Relaxed surfaces of Y3Th6N8 (P-31m)

Miller indices refer to the conventional cell with roughly a = 6.2 Å, c = 8.8 Å. A slab's termination, or an adsorbate's site, needn't be the most stable one. Unless it was free, the lattice is the bulk crystal's, which may come from another functional.

A (2-1-12) slab (40 N, 30 Th and 15 Y atoms), relaxed in r2SCAN:
85
Lattice="10.7497 0 0 0 10.8053 0 0 0 25.9087" pbc="T T F"
N 1.836 1.775 7.89
N 8.914 1.775 7.89
Th 3.47 3.547 7.898
Th 7.28 3.547 7.898
N 1.8 5.616 7.941
N 8.95 5.616 7.941
Th 0 7.304 7.938
Th 3.544 7.399 7.934
Th 7.206 7.399 7.934
N 5.375 1.769 8.001
Th 0 3.617 7.953
N 1.842 9.005 8.007
N 5.375 9.032 8.034
N 8.908 9.005 8.007
Y 0 0.092 8.065
Y 3.587 0.056 8.063
Y 7.162 0.056 8.063
N 3.608 3.666 10.291
N 7.142 3.666 10.291
N 0 7.33 10.324
N 3.564 7.331 10.333
N 7.185 7.331 10.333
Th 5.375 1.861 10.421
N 0 10.767 10.39
N 3.575 10.798 10.367
N 7.175 10.798 10.367
Th 1.802 1.845 10.464
Th 8.948 1.845 10.464
Th 1.829 5.481 10.453
Th 5.375 5.461 10.475
Th 8.921 5.481 10.453
Y 1.788 9.085 10.474
Y 5.375 9.083 10.489
Y 8.962 9.085 10.474
Th 0 0.081 12.905
Th 3.545 3.742 12.921
Th 7.205 3.742 12.921
N 1.778 9.005 12.895
N 5.375 8.995 12.922
N 8.971 9.005 12.895
Th 3.545 0.045 12.988
Th 7.205 0.045 12.988
N 1.782 1.893 12.954
N 8.968 1.893 12.954
Th 0 3.706 13.004
N 1.778 5.587 13.014
N 5.375 5.597 12.987
N 8.971 5.587 13.014
Y 0 7.296 12.954
Y 3.583 7.296 12.954
Y 7.166 7.296 12.954
Th 1.802 1.942 15.445
Th 8.948 1.942 15.445
Y 1.788 5.507 15.435
Y 5.375 5.509 15.42
Y 8.962 5.507 15.435
Th 5.375 9.131 15.434
Th 5.375 1.925 15.488
N 0 3.825 15.519
N 3.575 3.794 15.542
N 7.175 3.794 15.542
Th 1.829 9.111 15.455
Th 8.921 9.111 15.455
N 3.608 0.12 15.618
N 7.142 0.12 15.618
N 0 7.262 15.585
N 3.564 7.262 15.576
N 7.185 7.262 15.576
Y 0 3.695 17.843
Y 3.587 3.731 17.846
Y 7.162 3.731 17.846
N 5.375 2.018 17.908
N 1.842 5.588 17.901
N 5.375 5.56 17.875
N 8.908 5.588 17.901
Th 0 0.169 17.956
Th 3.47 0.24 18.011
Th 7.28 0.24 18.011
N 1.836 2.012 18.018
N 8.914 2.012 18.018
Th 3.544 7.193 17.975
Th 7.206 7.193 17.975
Th 0 7.289 17.971
N 1.8 8.976 17.967
N 8.95 8.976 17.967

A (2-1-11) slab (32 N, 24 Th and 12 Y atoms), relaxed in r2SCAN:
68
Lattice="10.7497 0 0 5.3748 9.3737 0 0 0 27.3327" pbc="T T F"
Th 10.723 7.176 8.066
Th 7.214 7.453 8.336
N 9.096 8.688 8.264
Th 14.368 7.32 8.386
N 12.567 5.749 8.79
N 5.317 5.781 8.848
N 8.947 5.795 8.753
Y 10.754 4.121 9.501
Y 3.578 4.187 9.513
Y 7.138 4.205 9.485
N 1.807 2.473 9.928
N 5.403 2.511 9.932
N 8.921 2.502 9.948
Th 3.592 0.817 10.06
Th 10.741 0.788 10.22
Th 7.203 0.879 10.211
N 7.198 8.441 10.583
N 14.304 8.476 10.624
Th 12.56 6.634 11.21
Th 5.355 6.655 11.228
Th 8.945 6.577 11.269
N 7.168 4.805 11.73
N 10.744 4.773 11.711
N 3.57 4.784 11.764
Y 12.553 3.147 12.249
Y 5.365 3.161 12.261
Y 8.955 3.162 12.262
N 7.176 1.464 12.619
N 10.752 1.451 12.615
N 3.57 1.447 12.675
Th 7.211 9.096 13.14
Th 14.303 9.08 13.149
Th 10.741 9.058 13.243
N 8.958 7.341 13.663
N 12.541 7.297 13.669
Th 10.758 5.58 14.09
Th 3.539 5.542 14.192
Th 7.196 5.558 14.184
N 5.373 3.814 14.717
N 8.949 3.8 14.714
N 12.554 3.818 14.658
Y 3.571 2.117 15.084
Y 7.17 2.103 15.071
Y 10.759 2.104 15.072
N 1.805 0.481 15.569
N 5.381 0.492 15.621
N 8.957 0.459 15.602
Th 5.395 7.984 16.105
Th 8.939 8.005 16.122
Th 12.555 8.062 16.064
N 7.196 6.162 16.709
N 14.301 6.197 16.75
Th 8.922 4.385 17.121
Th 5.383 4.477 17.113
Th 12.532 4.447 17.272
N 3.568 2.792 17.404
N 7.203 2.763 17.385
N 10.721 2.754 17.401
Y 1.797 1.078 17.82
Y 5.371 1.144 17.832
Y 8.986 1.06 17.847
N 5.433 8.858 18.485
N 8.933 8.889 18.543
N 12.553 8.844 18.579
Th 7.131 7.318 18.947
Th 14.285 7.185 18.997
N 12.403 5.951 19.069
Th 10.776 7.462 19.267

A (0001) slab (16 N, 12 Th and 6 Y atoms), relaxed in r2SCAN with the first 17 atoms held:
34
Lattice="6.2063 0 0 -3.1032 5.3748 0 0 0 31.7883" pbc="T T F"
N 2.081 0 12.119
N -1.041 1.802 12.119
N 2.063 3.573 12.119
Th 4.093 0 13.611
Th 1.057 1.83 13.611
Th -2.047 3.545 13.611
N 3.103 1.792 15.133
N 0 3.583 15.133
Th 2.113 0 16.655
Th -1.057 1.83 16.655
Th 2.047 3.545 16.655
N 4.125 0 18.148
N 1.041 1.802 18.148
N -2.063 3.573 18.148
Y 0 0 19.556
Y 3.103 1.792 19.556
Y 0 3.583 19.556
Th 2.07 0 7.869
Th -1.035 1.792 7.869
Th 2.068 3.582 7.869
N 4.14 0 9.324
N 1.033 1.79 9.324
N -2.07 3.585 9.324
Y 0 0 10.686
Y 3.103 1.792 10.686
Y 0 3.583 10.686
N 2.162 0 20.99
N -1.081 1.872 20.99
N 2.022 3.503 20.99
Th 4.101 0 22.51
Th 1.053 1.824 22.51
Th -2.05 3.551 22.51
N 3.103 1.792 23.393
N 0 3.583 23.393

A (10-11) slab (24 N, 18 Th and 9 Y atoms), relaxed in r2SCAN:
51
Lattice="6.2063 0 0 3.1032 10.3502 0 0 0 29.4504" pbc="T T F"
N 5.556 4.001 8.232
Th 7.32 5.241 8.558
Y 6.304 1.945 8.747
Th 8.393 8.883 8.663
N 3.02 6.892 9.413
N 1.953 3.128 9.469
N 3.983 10.028 9.517
Th 4.183 4.38 9.966
Y 3.021 0.996 10.224
Th 5.145 7.94 10.181
N 6.27 5.678 10.644
N 5.152 2.18 10.749
N 7.297 9.183 10.757
Y 6.176 0.078 11.711
Th 7.202 3.5 11.724
Th 8.23 6.978 11.7
N 2.096 1.222 12.374
N 4.143 8.273 12.406
Th 4.162 2.537 13.199
Th 5.22 6.068 13.193
Y 6.202 9.461 13.218
N 5.127 0.315 13.934
N 6.17 3.873 14.016
N 7.237 7.35 14.051
Th 1.05 1.627 14.663
Y 3.103 8.547 14.725
Th 2.053 5.118 14.787
N 3.14 2.872 15.434
N 5.176 9.745 15.399
N 4.182 6.43 15.517
Y 6.211 7.634 16.232
Th 4.09 0.676 16.257
Th 5.147 4.207 16.251
N 8.27 8.821 17.044
N 7.213 5.523 17.076
Th 2.107 3.245 17.727
Y 3.133 6.666 17.74
Th 4.182 10.116 17.75
N 4.158 4.564 18.702
N 5.116 7.911 18.694
N 3.039 1.066 18.806
Y 6.288 5.748 19.226
Th 7.268 9.155 19.269
Th 5.126 2.364 19.484
N 2.223 7.067 19.933
N 1.15 3.616 19.981
N 3.186 10.203 20.038
Y 3.005 4.799 20.704
Th 4.019 8.212 20.788
Th 1.989 1.504 20.892
N 3.754 2.744 21.218
